Relaxed structures: Zn0.4375Cd0.5625Se/Cd0.375Mg0.625S0.4375Se0.5625 on InP(001)

Each layer is strained to the substrate's lattice, and an alloy is one quasirandom cell.

A superlattice of the two layers (Cd23Mg15S9Se39Zn10), relaxed in r2SCAN:
96
Lattice="8.3226 0 0 0 8.3226 0 0 0 35.4029" pbc="T T T"
Zn 0.031 0.076 0.641
Cd 4.133 0.009 0.693
Zn 0.033 4.08 0.674
Cd 4.114 4.148 0.804
Se 6.367 0.008 2.057
Se 6.382 4.151 2.122
Se 1.956 0.104 2.171
Se 1.921 4.051 2.253
Zn 2.005 2.046 3.666
Cd 6.294 2.054 3.706
Cd 2.01 6.269 3.686
Cd 6.326 6.268 3.68
Se 4.027 2.07 5.057
Se 0.12 1.954 5.23
Se 4.169 6.238 5.186
Se 0.002 6.356 5.378
Cd 4.109 0.037 6.747
Cd 0.033 4.109 6.73
Cd 4.098 4.11 6.735
Zn 0.035 0.039 6.764
Se 6.351 0.122 8.159
Se 1.954 0 8.289
Se 6.24 4.045 8.267
Se 2.054 4.162 8.397
Zn 2.016 2.053 9.671
Zn 6.316 2.052 9.665
Zn 2.008 6.27 9.678
Cd 6.319 6.276 9.672
Se 4.165 2.031 10.874
Se 4.046 6.276 11.003
Se 0.005 2.069 11.123
Se 0.122 6.25 11.249
Zn 0.034 4.121 12.534
Cd 4.116 4.108 12.47
Zn 0.038 0.037 12.556
Cd 4.105 0.043 12.579
Se 6.347 0.001 13.947
Se 6.328 4.161 13.896
Se 1.987 4.037 14.025
Se 1.959 0.122 14.096
Zn 2.044 2.109 15.538
Cd 6.262 2.096 15.529
Cd 2.063 6.215 15.511
Cd 6.265 6.228 15.524
Se 4.046 2.101 16.982
Se 0.103 2.162 17.031
Se 0.005 6.173 17.135
Se 4.16 6.225 17.109
Mg 4.107 0.037 18.495
Cd 0.057 0.035 18.574
Mg 4.172 4.126 18.567
Mg 8.303 4.139 18.636
S 6.225 4.125 19.913
Se 6.169 0.036 19.993
Se 2.091 4.144 20.081
Se 2.163 0.022 20.153
Cd 6.208 6.161 21.45
Cd 6.27 2.164 21.543
Mg 2.03 2.106 21.619
Mg 2.102 6.222 21.558
S 0.026 2.11 23.009
Se 0.013 6.223 23.013
Se 4.127 2.168 23.065
Se 4.138 6.156 23.084
Cd 8.272 0.065 24.521
Cd 4.216 0.013 24.554
Cd 0.009 4.106 24.596
Mg 4.173 4.145 24.645
S 2.147 4.127 26.009
S 6.195 4.129 26.006
Se 2.074 0.038 26.088
S 6.252 0.04 26.073
Mg 6.22 6.23 27.284
Mg 6.22 2.105 27.412
Mg 2.114 6.153 27.359
Mg 2.11 2.179 27.485
S 8.307 2.177 28.706
Se 8.306 6.142 28.72
S 4.185 2.113 28.82
Se 4.188 6.213 28.838
Cd 0.029 0.051 30.106
Mg 4.15 0.075 30.187
Mg 8.259 4.088 30.219
Mg 4.224 4.086 30.29
S 6.278 4.127 31.624
Se 2.105 0.034 31.724
Se 6.232 0.022 31.655
Se 2.04 4.122 31.666
Mg 2.032 6.219 33.116
Cd 6.315 6.172 33.149
Mg 1.967 2.1 33.219
Cd 6.363 2.138 33.215
Se 4.112 2.119 34.555
Se 4.103 6.203 34.57
S 0.062 2.093 34.768
Se 0.082 6.225 34.78
